Relaxed surfaces of Sc8N5 (R-3m)

Miller indices refer to the conventional cell with roughly a = 3.2 Å, c = 63.6 Å. A slab's termination, or an adsorbate's site, needn't be the most stable one. Unless it was free, the lattice is the bulk crystal's, which may come from another functional.

A (1 0 -1 19) slab (25 N and 40 Sc atoms), relaxed in r2SCAN:
65
Lattice="3.2125 0 0 -1.6063 27.5415 0 0 0 25.163" pbc="T T F"
Sc 1.606 11.959 7.445
N 0 10.422 7.498
Sc 1.606 8.996 7.618
Sc 1.606 5.359 8.007
N 0 3.989 8.11
N 0 0.801 8.433
Sc 1.606 2.343 8.359
Sc 0 26.861 8.613
Sc 0 23.771 8.661
N 1.606 25.14 8.681
Sc 0 17.28 9.136
N 1.606 18.718 9.105
Sc 0 20.266 9.09
Sc 0 13.83 9.498
N 1.606 12.309 9.59
Sc 0 10.75 9.7
N 1.606 5.803 10.118
Sc 0 7.251 10.081
Sc 0 4.147 10.381
N 1.606 2.602 10.489
Sc 0 1.038 10.664
N 0 26.934 10.791
Sc 1.606 25.448 10.851
Sc 1.606 22.025 11.182
Sc 1.606 18.971 11.316
N 0 20.508 11.257
N 0 14.069 11.736
Sc 1.606 15.601 11.676
Sc 1.606 12.558 11.781
N 0 7.621 12.229
Sc 1.606 9.084 12.196
Sc 1.606 5.96 12.442
N 0 4.402 12.582
Sc 1.606 2.844 12.721
N 0 1.184 12.934
Sc 0 27.262 12.967
N 1.606 22.277 13.427
Sc 0 23.788 13.382
Sc 0 20.745 13.487
Sc 0 17.375 13.847
N 1.606 15.838 13.906
Sc 0 14.32 13.981
Sc 0 10.898 14.312
N 1.606 9.412 14.372
Sc 0 7.766 14.499
N 1.606 6.203 14.674
Sc 0 4.658 14.782
N 1.606 3.002 15.045
Sc 0 1.554 15.082
Sc 1.606 25.596 15.463
N 0 24.037 15.573
Sc 1.606 22.516 15.665
Sc 1.606 19.066 16.027
Sc 1.606 16.08 16.073
N 0 17.628 16.058
Sc 1.606 9.485 16.55
N 0 11.206 16.482
Sc 1.606 12.575 16.502
N 0 8.003 16.73
Sc 1.606 6.462 16.804
N 0 4.815 17.053
Sc 1.606 3.445 17.156
Sc 0 27.35 17.545
Sc 0 24.387 17.718
N 1.606 25.923 17.665

A (1 0 -1 31) slab (35 N and 56 Sc atoms), relaxed in r2SCAN with the first 54 atoms held:
91
Lattice="3.2125 0 0 -1.6063 35.7009 0 0 0 30.1337" pbc="T T F"
Sc 0 3.727 11.676
Sc 0 17.365 11.924
N 0 24.286 11.908
Sc 0 31.228 11.864
N 1.606 2.24 12.132
Sc 1.606 22.817 12.339
Sc 1.606 8.954 12.399
N 1.606 15.895 12.355
Sc 0 0.753 12.587
N 0 7.548 12.743
Sc 0 14.426 12.786
Sc 0 27.996 13.126
N 0 34.874 13.169
Sc 1.606 5.968 13.326
Sc 1.606 33.469 13.514
Sc 1.606 19.605 13.573
N 1.606 26.527 13.557
N 0 4.481 13.781
Sc 0 11.194 14.048
N 0 18.136 14.005
Sc 0 25.057 13.989
Sc 1.606 2.994 14.237
N 1.606 9.789 14.393
Sc 1.606 16.667 14.436
N 0 1.413 14.819
Sc 1.606 30.236 14.776
Sc 0 8.208 14.975
Sc 1.606 0.008 15.164
Sc 0 21.846 15.223
N 0 28.767 15.207
N 1.606 6.721 15.431
Sc 1.606 27.298 15.639
Sc 1.606 13.434 15.698
N 1.606 20.376 15.655
Sc 0 5.234 15.886
N 0 12.029 16.042
Sc 0 18.907 16.085
Sc 0 32.476 16.425
N 1.606 3.654 16.468
Sc 1.606 10.449 16.625
Sc 0 2.248 16.813
Sc 1.606 24.086 16.872
N 1.606 31.008 16.856
N 0 8.962 17.08
Sc 0 15.675 17.347
N 0 22.616 17.304
Sc 0 29.538 17.288
Sc 1.606 7.474 17.536
N 1.606 14.269 17.692
Sc 1.606 21.147 17.735
N 0 5.894 18.118
Sc 1.606 34.717 18.075
Sc 0 12.689 18.274
Sc 1.606 4.489 18.463
Sc 0 2.1 7.485
N 1.606 0.799 7.871
Sc 1.606 34.953 8.469
N 0 33.46 8.878
Sc 1.606 4.451 9.065
N 0 3.042 9.425
Sc 1.606 32.058 9.377
Sc 0 23.485 9.877
N 0 30.383 9.87
Sc 1.606 1.486 10.045
Sc 1.606 29.034 10.188
N 1.606 21.997 10.282
N -1.606 35.697 10.486
Sc 0 6.701 10.739
Sc 0 20.634 10.715
Sc 0 34.223 10.987
N 1.606 5.291 11.088
Sc 1.606 25.761 11.448
N 1.606 32.644 11.48
Sc 0 26.315 18.53
N 0 33.264 18.515
N 1.606 11.232 18.721
N 1.606 24.877 18.938
Sc 1.606 31.813 18.963
Sc 0 9.717 19.113
Sc 0 23.387 19.399
Sc 1.606 1.234 19.722
N 1.606 8.151 19.7
Sc 0 6.841 20.076
Sc 1.606 28.597 20.106
N 1.606 35.554 20.126
Sc 0 34.06 20.544
N 0 27.138 20.571
Sc 1.606 25.676 21.078
Sc 0 30.799 21.755
N 1.606 29.433 22.163
Sc 0 27.95 22.589

A (1 0 -1 22) slab (30 N and 48 Sc atoms), relaxed in r2SCAN with the first 33 atoms held:
78
Lattice="3.2125 0 0 0 29.3993 0 0 0 28.2222" pbc="T T F"
N 0 13.29 11.643
N 1.606 28 11.634
Sc 0 26.478 11.812
Sc 1.606 11.634 11.951
N 0 10.092 12.15
Sc 1.606 8.549 12.349
Sc 0 23.105 12.488
N 0 6.893 12.657
N 1.606 21.583 12.666
Sc 1.606 5.45 12.76
Sc 0 20.063 12.843
Sc 1.606 2.051 13.459
Sc 0 16.664 13.543
N 0 0.531 13.637
N 1.606 15.221 13.646
Sc 1.606 28.409 13.815
Sc 0 13.565 13.954
N 1.606 12.023 14.153
Sc 0 10.48 14.352
Sc 1.606 25.035 14.491
N 1.606 8.824 14.66
N 0 23.514 14.669
Sc 0 7.381 14.763
Sc 1.606 21.994 14.847
Sc 0 3.982 15.463
Sc 1.606 18.595 15.546
N 1.606 2.462 15.64
N 0 17.152 15.649
Sc 0 0.94 15.818
Sc 1.606 15.496 15.957
N 0 13.953 16.156
Sc 1.606 12.411 16.355
Sc 0 26.966 16.494
Sc 0 25.563 7.532
N 1.606 24.025 7.705
Sc 0 22.613 7.878
Sc 0 19.196 8.545
N 1.606 17.666 8.692
Sc 0 16.25 8.882
Sc 1.606 27.553 9.411
Sc 0 12.722 9.537
N 1.606 11.353 9.704
N 0 26.033 9.651
Sc 1.606 24.51 9.869
Sc 0 9.723 10.021
N 1.606 8.165 10.179
Sc 0 6.691 10.445
Sc 1.606 21.132 10.462
N 1.606 4.963 10.644
Sc 0 3.579 10.731
N 0 19.631 10.673
Sc 1.606 18.103 10.881
Sc 0 0.143 11.469
Sc 1.606 14.717 11.524
N 0 10.74 16.704
N 1.606 25.437 16.687
Sc 1.606 9.275 16.771
Sc 0 23.936 16.893
Sc 1.606 5.869 17.472
Sc 0 20.556 17.511
N 0 4.437 17.63
N 1.606 19.079 17.674
Sc 1.606 2.892 17.776
Sc 0 17.437 17.904
N 1.606 15.89 18.153
Sc 0 14.352 18.342
Sc 1.606 28.826 18.476
N 1.606 12.702 18.694
N 0 27.404 18.67
Sc 0 11.262 18.813
Sc 1.606 25.865 18.822
N 0 21.02 19.646
Sc 1.606 22.389 19.564
Sc 1.606 19.297 19.837
N 0 17.828 20.105
Sc 1.606 16.294 20.263
N 0 14.664 20.597
Sc 1.606 13.319 20.766

A (1 0 -1 22) slab (30 N and 48 Sc atoms), relaxed in r2SCAN:
78
Lattice="3.2125 0 0 0 29.3993 0 0 0 26.3028" pbc="T T F"
Sc 1.606 10.685 7.549
Sc 0 25.648 7.52
N 0 9.348 7.74
N 1.606 24.113 7.672
Sc 0 22.692 7.849
Sc 1.606 7.719 8.101
N 0 6.195 8.272
Sc 1.606 4.726 8.544
Sc 0 19.195 8.472
N 1.606 17.649 8.626
N 0 3.012 8.731
Sc 1.606 1.635 8.785
Sc 0 16.22 8.787
Sc 1.606 27.634 9.435
Sc 0 12.793 9.473
N 1.606 11.334 9.592
N 0 26.115 9.635
Sc 1.606 24.572 9.849
Sc 0 9.677 9.998
N 1.606 8.145 10.205
Sc 1.606 21.146 10.399
Sc 0 6.593 10.479
N 0 19.634 10.592
N 1.606 4.957 10.712
Sc 1.606 18.107 10.803
Sc 0 3.476 10.865
Sc 0 0.151 11.478
Sc 1.606 14.724 11.455
N 0 13.262 11.588
N 1.606 28.023 11.65
Sc 0 26.511 11.814
Sc 1.606 11.633 11.938
N 0 10.088 12.174
Sc 1.606 8.541 12.419
Sc 0 23.094 12.476
N 1.606 21.576 12.614
N 0 6.892 12.726
Sc 0 20.058 12.772
Sc 1.606 5.439 12.858
Sc 0 16.676 13.445
Sc 1.606 2.057 13.531
N 1.606 15.222 13.577
N 0 0.538 13.689
Sc 1.606 28.42 13.827
Sc 0 13.574 13.884
N 1.606 12.027 14.129
Sc 0 10.481 14.364
Sc 1.606 25.003 14.489
N 1.606 8.852 14.715
N 0 23.491 14.653
Sc 0 7.39 14.848
Sc 1.606 21.963 14.824
Sc 1.606 18.639 15.438
Sc 0 4.008 15.5
N 0 17.158 15.591
N 1.606 2.48 15.71
Sc 1.606 15.521 15.824
Sc 0 0.969 15.904
N 0 13.97 16.098
Sc 1.606 12.437 16.305
Sc 0 26.941 16.454
N 0 10.78 16.711
N 1.606 25.399 16.668
Sc 1.606 9.321 16.83
Sc 0 23.88 16.868
Sc 1.606 5.895 17.516
Sc 0 20.479 17.518
N 1.606 19.103 17.571
N 0 4.466 17.677
Sc 1.606 2.919 17.831
Sc 0 17.388 17.758
N 1.606 15.92 18.031
Sc 0 14.395 18.202
Sc 1.606 28.822 18.454
N 1.606 12.767 18.562
N 0 27.401 18.631
Sc 0 11.429 18.754
Sc 1.606 25.866 18.783

A (1 0 -1 25) slab (30 N and 48 Sc atoms), relaxed in r2SCAN with the first 39 atoms held:
78
Lattice="3.2125 0 0 -1.6063 31.394 0 0 0 28.9917" pbc="T T F"
Sc 0 25.125 11.751
N 1.606 3.579 11.967
Sc 0 2.145 12.162
Sc 1.606 13.386 12.229
N 0 11.953 12.424
Sc 0 21.801 12.64
Sc 1.606 10.32 12.837
N 1.606 20.294 12.915
N 0 8.793 13.134
Sc 1.606 30.192 13.078
Sc 0 18.788 13.189
Sc 1.606 7.266 13.43
N 0 28.686 13.352
Sc 1.606 27.179 13.627
N 0 5.634 13.843
Sc 1.606 4.2 14.038
Sc 0 15.441 14.105
N 1.606 14.007 14.3
Sc 1.606 23.856 14.516
Sc 0 12.374 14.713
N 0 22.349 14.791
Sc 1.606 0.853 14.953
N 1.606 10.848 15.009
Sc 1.606 20.843 15.065
N 1.606 30.741 15.228
Sc 0 9.321 15.306
Sc 0 29.234 15.503
N 1.606 7.688 15.719
Sc 0 6.254 15.914
Sc 1.606 17.496 15.981
N 0 16.062 16.176
Sc 0 25.91 16.392
Sc 1.606 14.429 16.588
N 1.606 24.403 16.667
Sc 0 2.907 16.829
N 0 12.902 16.885
Sc 0 22.897 16.941
N 1.606 1.401 17.103
Sc 1.606 11.376 17.182
Sc 0 23.929 7.54
N 1.606 22.405 7.809
Sc 0 21.007 8.071
Sc 0 17.646 8.956
N 1.606 16.13 9.201
Sc 1.606 26.027 9.283
Sc 0 14.729 9.484
N 0 24.524 9.63
Sc 1.606 23.025 9.939
Sc 0 11.254 10.363
N 1.606 9.897 10.614
Sc 1.606 19.702 10.746
Sc 0 8.283 11.033
N 0 18.218 11.052
Sc 0 28.132 11.197
N 1.606 6.741 11.292
Sc 1.606 16.707 11.358
N 1.606 26.608 11.483
Sc 0 5.27 11.65
Sc 1.606 31.314 17.341
N 0 9.754 17.614
Sc 1.606 8.31 17.81
Sc 0 19.579 17.811
N 1.606 18.117 18.07
Sc 1.606 27.883 18.257
Sc 0 16.494 18.406
N 0 26.473 18.536
N 1.606 14.968 18.753
Sc 1.606 24.945 18.777
Sc 0 13.445 19.038
N 1.606 11.83 19.494
Sc 0 10.396 19.705
Sc 1.606 21.542 19.733
N 0 20.182 19.909
Sc 1.606 18.476 20.214
N 0 17.026 20.577
Sc 1.606 15.506 20.833
N 0 13.901 21.271
Sc 1.606 12.569 21.522

A (1 0 -1 28) slab (30 N and 48 Sc atoms), relaxed in r2SCAN with the first 44 atoms held:
78
Lattice="3.2125 0 0 0 33.5012 0 0 0 29.6197" pbc="T T F"
Sc 1.606 15.45 11.716
Sc 0 23.852 11.683
Sc 0 6.975 11.838
N 1.606 5.467 12.22
Sc 0 3.96 12.602
Sc 1.606 28.986 12.724
Sc 1.606 12.159 12.817
Sc 0 20.584 12.757
N 1.606 2.353 13.105
N 0 10.739 13.092
N 1.606 19.095 13.116
N 0 27.498 13.082
Sc 0 0.932 13.38
Sc 1.606 26.009 13.441
Sc 0 17.606 13.474
Sc 1.606 9.132 13.596
N 0 7.624 13.978
Sc 1.606 6.116 14.359
Sc 1.606 22.74 14.515
Sc 0 31.143 14.481
Sc 0 14.316 14.575
N 1.606 29.654 14.84
N 0 4.509 14.863
N 1.606 12.895 14.85
N 0 21.251 14.874
Sc 1.606 3.088 15.138
Sc 1.606 19.763 15.232
Sc 0 28.165 15.199
Sc 0 11.288 15.354
N 1.606 9.78 15.736
Sc 0 8.273 16.117
Sc 1.606 33.299 16.239
Sc 1.606 16.472 16.333
Sc 0 24.897 16.273
N 1.606 6.666 16.621
N 0 15.052 16.608
N 1.606 23.408 16.632
N 0 31.811 16.597
Sc 0 5.245 16.896
Sc 0 21.919 16.99
Sc 1.606 30.322 16.956
Sc 1.606 13.444 17.112
N 0 11.937 17.493
Sc 1.606 10.429 17.875
Sc 0 22.434 7.542
N 1.606 20.93 7.892
Sc 0 19.546 8.227
Sc 1.606 24.625 9.168
Sc 0 16.247 9.283
N 1.606 14.741 9.611
N 0 23.141 9.598
Sc 0 13.36 9.981
Sc 1.606 21.66 9.987
Sc 1.606 18.396 10.974
Sc 0 26.82 10.961
Sc 0 9.927 11.068
N 1.606 25.314 11.346
N 1.606 8.581 11.373
N 0 16.934 11.353
Sc 0 18.654 18.044
Sc 1.606 26.966 18.03
N 0 8.843 18.387
N 1.606 17.208 18.385
N 0 25.574 18.384
Sc 1.606 7.41 18.67
Sc 1.606 24.063 18.709
Sc 0 15.607 18.811
N 1.606 14.103 19.242
Sc 0 12.597 19.612
Sc 1.606 20.721 19.854
N 0 19.373 20.106
N 1.606 11.01 20.158
Sc 0 9.586 20.447
Sc 1.606 17.687 20.506
N 0 16.259 20.948
Sc 1.606 14.756 21.289
N 0 13.177 21.815
Sc 1.606 11.861 22.14

A (1 0 -1 25) slab (30 N and 48 Sc atoms), relaxed in r2SCAN:
78
Lattice="3.2125 0 0 -1.6063 31.394 0 0 0 26.0888" pbc="T T F"
Sc 0 2.339 7.48
N 1.606 1.016 7.758
Sc 1.606 10.867 7.838
N 0 9.339 8.112
Sc 1.606 30.81 8.226
Sc 1.606 7.931 8.377
Sc 0 19.336 8.373
N 0 29.299 8.498
N 1.606 17.811 8.629
Sc 0 16.397 8.873
Sc 1.606 27.854 8.87
N 0 26.156 9.171
Sc 1.606 4.569 9.263
Sc 1.606 24.786 9.311
N 0 3.121 9.476
Sc 0 13.009 9.616
N 1.606 11.503 9.913
Sc 1.606 1.495 9.989
Sc 0 9.983 10.236
Sc 1.606 21.443 10.167
N 1.606 31.373 10.297
N 0 19.935 10.457
Sc 0 29.844 10.674
Sc 1.606 18.411 10.767
N 1.606 28.225 11.017
Sc 0 6.627 11.114
N 1.606 5.176 11.344
Sc 0 26.758 11.268
Sc 1.606 15.057 11.559
Sc 0 3.575 11.797
N 0 13.544 11.812
N 1.606 2.049 12.133
Sc 1.606 12.053 12.056
Sc 0 23.48 12.097
N 1.606 21.968 12.361
Sc 0 0.522 12.478
Sc 0 20.47 12.603
N 0 30.29 12.894
Sc 1.606 8.71 12.963
Sc 1.606 28.848 13.126
N 0 7.268 13.195
Sc 0 17.088 13.486
Sc 1.606 5.642 13.61
N 1.606 15.59 13.728
N 0 4.115 13.956
Sc 0 14.078 13.991
Sc 1.606 25.505 14.033
Sc 1.606 2.589 14.291
N 0 24.014 14.277
Sc 1.606 22.501 14.53
N 0 0.988 14.745
Sc 0 10.8 14.821
Sc 0 30.931 14.974
N 1.606 9.333 15.072
Sc 1.606 19.147 15.322
Sc 0 7.714 15.414
N 0 17.623 15.632
N 1.606 6.184 15.792
Sc 1.606 16.115 15.921
Sc 0 27.575 15.853
Sc 0 4.669 16.099
N 1.606 26.054 16.176
Sc 0 24.549 16.472
N 1.606 3.043 16.613
Sc 0 1.595 16.826
Sc 1.606 12.772 16.778
N 0 11.401 16.918
Sc 1.606 9.704 17.219
Sc 0 21.161 17.216
N 1.606 19.747 17.46
N 0 8.259 17.59
Sc 0 18.222 17.715
Sc 1.606 29.627 17.712
Sc 1.606 6.748 17.863
N 0 28.219 17.977
N 0 5.148 18.331
Sc 1.606 26.691 18.25
Sc 1.606 3.825 18.609

A (10-14) slab (20 N and 32 Sc atoms), relaxed in r2SCAN with the first 22 atoms held:
52
Lattice="3.2125 0 0 0 21.49 0 0 0 27.3021" pbc="T T F"
Sc 0 2.748 11.631
Sc 1.606 8.197 11.617
Sc 0 13.612 11.61
Sc 1.606 19.14 11.583
N 0 20.529 12.281
Sc 1.606 11.372 12.944
Sc 0 16.821 12.931
Sc 1.606 0.429 12.979
Sc 0 5.957 12.952
N 0 1.974 13.65
N 0 12.733 13.647
N 1.606 7.317 13.655
N 1.606 18.075 13.652
Sc 0 19.62 14.323
Sc 1.606 3.228 14.371
Sc 0 8.678 14.358
Sc 1.606 14.092 14.35
N 1.606 21.01 15.021
Sc 0 0.91 15.719
Sc 1.606 6.437 15.692
Sc 0 11.852 15.685
Sc 1.606 17.301 15.671
Sc 0 16.144 7.54
N 1.606 17.276 8.132
Sc 0 18.775 8.98
N 1.606 20.113 9.592
Sc 1.606 16.37 10.197
Sc 0 -0.001 10.336
Sc 1.606 5.587 10.275
Sc 0 11.002 10.258
N 0 6.825 10.942
N 1.606 12.231 10.938
N 0 17.687 10.885
N 1.606 1.462 11.028
N 0 18.594 16.268
N 1.606 2.402 16.419
N 0 7.761 16.401
N 1.606 13.155 16.374
Sc 0 14.542 17.019
Sc 1.606 20.058 16.971
Sc 0 3.721 17.14
Sc 1.606 9.146 17.113
N 0 21.441 17.697
Sc 1.606 1.308 18.326
Sc 0 6.871 18.486
Sc 1.606 12.351 18.482
N 1.606 8.254 19.13
N 0 13.799 19.098
N 0 2.778 19.152
Sc 1.606 15.053 19.592
Sc 1.606 3.947 19.829
Sc 0 9.516 19.776

A (1 0 -1 31) slab (35 N and 56 Sc atoms), relaxed in r2SCAN:
91
Lattice="3.2125 0 0 -1.6063 35.7009 0 0 0 26.107" pbc="T T F"
Sc 0 20.944 7.584
Sc 1.606 26.268 7.677
Sc 0 34.757 7.681
N 0 27.387 7.806
Sc 1.606 12.681 8.042
N 1.606 19.466 8.037
N 1.606 33.404 8.069
Sc 0 4.348 8.397
N 0 11.186 8.442
Sc 0 18.095 8.441
Sc 0 31.904 8.597
N 1.606 3.067 8.785
Sc 1.606 9.805 8.821
N 1.606 30.382 9.046
Sc 1.606 23.243 9.082
Sc 0 28.862 9.133
Sc 0 1.476 9.257
Sc 0 14.943 9.624
N 0 21.795 9.581
N 0 35.628 9.626
Sc 1.606 6.654 10.04
N 1.606 13.48 10.062
Sc 1.606 20.333 10.086
Sc 1.606 34.126 10.195
N 0 5.227 10.353
Sc 0 12.002 10.51
Sc 0 25.626 10.571
N 0 32.521 10.679
Sc 1.606 3.634 10.951
Sc 1.606 31.058 11.047
N 1.606 24.109 11.127
Sc 1.606 17.169 11.311
N 0 2.123 11.354
Sc 0 22.674 11.615
Sc 0 8.829 11.725
N 0 15.703 11.745
Sc 1.606 0.623 11.811
N 1.606 7.403 12.07
Sc 1.606 14.244 12.15
Sc 1.606 27.899 12.252
N 1.606 34.748 12.35
Sc 0 5.843 12.616
N 0 26.425 12.697
Sc 0 33.325 12.712
Sc 0 19.41 12.971
N 1.606 4.336 13.054
Sc 1.606 24.962 13.136
Sc 1.606 11.047 13.395
N 1.606 17.948 13.41
Sc 0 2.828 13.491
N 0 9.624 13.757
Sc 0 16.473 13.855
N 1.606 1.269 14.037
Sc 0 30.128 13.957
Sc 1.606 8.048 14.296
N 1.606 28.669 14.362
Sc 1.606 35.543 14.382
Sc 1.606 21.698 14.492
N 0 6.549 14.753
Sc 0 27.203 14.796
N 0 20.263 14.98
Sc 0 13.314 15.06
Sc 1.606 5.038 15.156
N 1.606 11.851 15.428
Sc 1.606 18.746 15.536
Sc 1.606 32.37 15.597
N 0 3.445 15.754
Sc 0 10.246 15.912
Sc 0 24.039 16.021
N 0 30.892 16.045
Sc 1.606 2.017 16.067
N 1.606 8.744 16.481
N 1.606 22.577 16.526
Sc 1.606 29.429 16.483
Sc 0 7.195 16.85
Sc 1.606 15.51 16.974
Sc 0 21.129 17.025
N 0 13.991 17.061
N 1.606 5.605 17.322
Sc 0 34.567 17.286
Sc 1.606 12.468 17.51
Sc 0 4.323 17.71
Sc 1.606 26.277 17.666
N 1.606 33.186 17.665
N 0 10.969 18.038
N 0 24.906 18.07
Sc 0 31.691 18.065
N 1.606 16.985 18.301
Sc 1.606 9.615 18.426
Sc 0 18.104 18.43
Sc 1.606 23.428 18.523

A (0001) slab with O added as an adsorbate (20 N, 1 O and 32 Sc atoms), relaxed in r2SCAN with the first 28 atoms held:
53
Lattice="6.4251 0 0 -3.2125 5.5643 0 0 0 33.1698" pbc="T T F"
Sc 0 0 6.171
Sc 3.213 0 6.171
Sc -1.606 2.782 6.171
Sc 1.606 2.782 6.171
N 0 1.855 7.439
N 3.213 1.855 7.439
N -1.606 4.637 7.439
N 1.606 4.637 7.439
Sc 1.606 0.927 8.615
Sc 4.819 0.927 8.615
Sc 0 3.71 8.615
Sc 3.213 3.71 8.615
Sc 0 1.855 11.567
Sc 3.213 1.855 11.567
Sc -1.606 4.637 11.567
Sc 1.606 4.637 11.567
N 1.606 0.927 12.681
N 4.819 0.927 12.681
N 0 3.71 12.681
N 3.213 3.71 12.681
Sc 0 0 14.086
Sc 3.213 0 14.086
Sc -1.606 2.782 14.086
Sc 1.606 2.782 14.086
N 0 1.855 15.335
N 3.213 1.855 15.335
N -1.606 4.637 15.335
N 1.606 4.637 15.335
Sc 1.606 0.927 16.584
Sc 4.819 0.927 16.582
Sc 0 3.71 16.584
Sc 3.213 3.71 16.584
N 0.001 0 17.989
N 3.212 0 17.989
N -1.606 2.783 17.989
N 1.606 2.782 17.987
Sc -0.001 1.854 19.101
Sc 3.214 1.854 19.101
Sc -1.606 4.637 19.103
Sc 1.606 4.639 19.101
Sc 1.606 2.782 22.018
Sc -1.606 2.801 22.084
Sc -3.197 5.555 22.084
Sc -0.016 5.555 22.084
N 0.003 1.856 23.21
N 3.21 1.856 23.21
N -1.606 4.637 23.218
N 1.606 4.634 23.21
Sc 4.819 0.927 24.496
Sc 1.606 0.994 24.568
Sc 0.058 3.676 24.568
Sc 3.155 3.676 24.568
O 1.606 2.782 25.502

A (0001) slab (5 N and 8 Sc atoms), relaxed in RPBE with the first 7 atoms held:
13
Lattice="3.2482 0 0 -1.6241 2.813 0 0 0 33.3178" pbc="T T F"
N 0 0 11.251
Sc 0 1.875 12.51
N 1.624 0.938 13.941
Sc 0 0 15.052
Sc 1.624 0.938 18.023
N 0 0 19.249
Sc 0 1.875 20.477
Sc 0 0 7.446
N 0 1.875 8.559
Sc 1.624 0.938 9.985
Sc 0 0 23.425
N 0 1.875 24.617
Sc 1.624 0.938 25.895

A (0001) slab with N added as an adsorbate (16 N and 24 Sc atoms), relaxed in RPBE with the first 30 atoms held:
40
Lattice="0 5.626 0 -4.8723 2.813 0 0 0 33.3178" pbc="T T F"
Sc -1.624 0.938 6.173
Sc -3.248 3.751 6.173
Sc 0 3.751 6.173
N -3.248 1.875 7.451
N 0 1.875 7.451
N -1.624 4.688 7.451
Sc 0 0 8.643
Sc -1.624 2.813 8.643
Sc -3.248 5.626 8.643
Sc -3.248 1.875 11.59
Sc 0 1.875 11.59
Sc -1.624 4.688 11.59
N 0 0 12.819
N -1.624 2.813 12.819
N -3.248 5.626 12.819
Sc -1.624 0.938 14.045
Sc -3.248 3.751 14.045
Sc 0 3.751 14.045
Sc 0 0 17.016
Sc -1.624 2.813 17.016
Sc -3.248 5.626 17.016
N -1.624 0.938 18.127
N -3.248 3.751 18.127
N 0 3.751 18.127
Sc -3.248 1.875 19.558
Sc 0 1.875 19.558
Sc -1.624 4.688 19.558
N 0 0 20.817
N -1.624 2.813 20.817
N -3.248 5.626 20.817
Sc -1.624 0.938 22.035
Sc -3.248 3.751 22.113
Sc 0 3.751 22.113
N -3.249 1.876 23.486
N -4.871 4.689 23.485
N -1.624 4.687 23.485
Sc -0.139 0.08 24.651
Sc -1.624 2.652 24.652
Sc -3.109 5.706 24.652
N -1.623 0.937 25.738

A (0001) slab with N added as an adsorbate (16 N and 24 Sc atoms), relaxed in RPBE with the first 30 atoms held:
40
Lattice="0 5.626 0 -4.8723 2.813 0 0 0 33.3178" pbc="T T F"
Sc 0 0 6.196
Sc -1.624 2.813 6.196
Sc -3.248 5.626 6.196
N -3.248 1.875 7.309
N 0 1.875 7.309
N -1.624 4.688 7.309
Sc -1.624 0.938 8.735
Sc -3.248 3.751 8.735
Sc 0 3.751 8.735
N 0 0 10.001
N -1.624 2.813 10.001
N -3.248 5.626 10.001
Sc -3.248 1.875 11.26
Sc 0 1.875 11.26
Sc -1.624 4.688 11.26
N -1.624 0.938 12.691
N -3.248 3.751 12.691
N 0 3.751 12.691
Sc 0 0 13.802
Sc -1.624 2.813 13.802
Sc -3.248 5.626 13.802
Sc -1.624 0.938 16.773
Sc -3.248 3.751 16.773
Sc 0 3.751 16.773
N 0 0 17.999
N -1.624 2.813 17.999
N -3.248 5.626 17.999
Sc -3.248 1.875 19.227
Sc 0 1.875 19.227
Sc -1.624 4.688 19.227
Sc -4.865 2.809 22.124
Sc -1.617 2.809 22.235
Sc -3.241 5.622 22.235
N -3.267 1.886 23.318
N -4.866 4.654 23.317
N -1.591 4.7 23.317
Sc -1.518 0.876 24.724
Sc -3.342 3.689 24.726
Sc -4.866 6.676 24.726
N -4.867 2.81 25.688

A (0001) slab with H added as an adsorbate (1 H, 15 N and 24 Sc atoms), relaxed in RPBE with the first 30 atoms held:
40
Lattice="0 5.626 0 -4.8723 2.813 0 0 0 33.3178" pbc="T T F"
Sc -1.624 0.938 6.173
Sc -3.248 3.751 6.173
Sc 0 3.751 6.173
N -3.248 1.875 7.451
N 0 1.875 7.451
N -1.624 4.688 7.451
Sc 0 0 8.643
Sc -1.624 2.813 8.643
Sc -3.248 5.626 8.643
Sc -3.248 1.875 11.59
Sc 0 1.875 11.59
Sc -1.624 4.688 11.59
N 0 0 12.819
N -1.624 2.813 12.819
N -3.248 5.626 12.819
Sc -1.624 0.938 14.045
Sc -3.248 3.751 14.045
Sc 0 3.751 14.045
Sc 0 0 17.016
Sc -1.624 2.813 17.016
Sc -3.248 5.626 17.016
N -1.624 0.938 18.127
N -3.248 3.751 18.127
N 0 3.751 18.127
Sc -3.248 1.875 19.558
Sc 0 1.875 19.558
Sc -1.624 4.688 19.558
N 0 0 20.817
N -1.624 2.813 20.817
N -3.248 5.626 20.817
Sc -1.624 0.938 22.084
Sc -3.248 3.751 22.074
Sc 0 3.751 22.084
N -0.002 1.876 23.509
N -1.623 4.689 23.509
N -3.248 7.5 23.509
Sc -4.834 2.835 24.62
Sc -1.662 2.835 24.62
Sc -3.248 5.582 24.62
H -3.248 3.751 25.646

A (0001) slab with H added as an adsorbate (1 H, 15 N and 24 Sc atoms), relaxed in RPBE with the first 30 atoms held:
40
Lattice="0 5.626 0 -4.8723 2.813 0 0 0 33.3178" pbc="T T F"
Sc 0 0 6.196
Sc -1.624 2.813 6.196
Sc -3.248 5.626 6.196
N -3.248 1.875 7.309
N 0 1.875 7.309
N -1.624 4.688 7.309
Sc -1.624 0.938 8.735
Sc -3.248 3.751 8.735
Sc 0 3.751 8.735
N 0 0 10.001
N -1.624 2.813 10.001
N -3.248 5.626 10.001
Sc -3.248 1.875 11.26
Sc 0 1.875 11.26
Sc -1.624 4.688 11.26
N -1.624 0.938 12.691
N -3.248 3.751 12.691
N 0 3.751 12.691
Sc 0 0 13.802
Sc -1.624 2.813 13.802
Sc -3.248 5.626 13.802
Sc -1.624 0.938 16.773
Sc -3.248 3.751 16.773
Sc 0 3.751 16.773
N 0 0 17.999
N -1.624 2.813 17.999
N -3.248 5.626 17.999
Sc -3.248 1.875 19.227
Sc 0 1.875 19.227
Sc -1.624 4.688 19.227
Sc 0 0 22.157
Sc -1.624 2.814 22.192
Sc -3.249 5.626 22.192
N -3.261 1.882 23.388
N 0 1.862 23.387
N -1.613 4.695 23.387
Sc -1.581 0.913 24.64
Sc -3.294 3.725 24.64
Sc -0.001 3.803 24.64
H -0.001 0 25.63
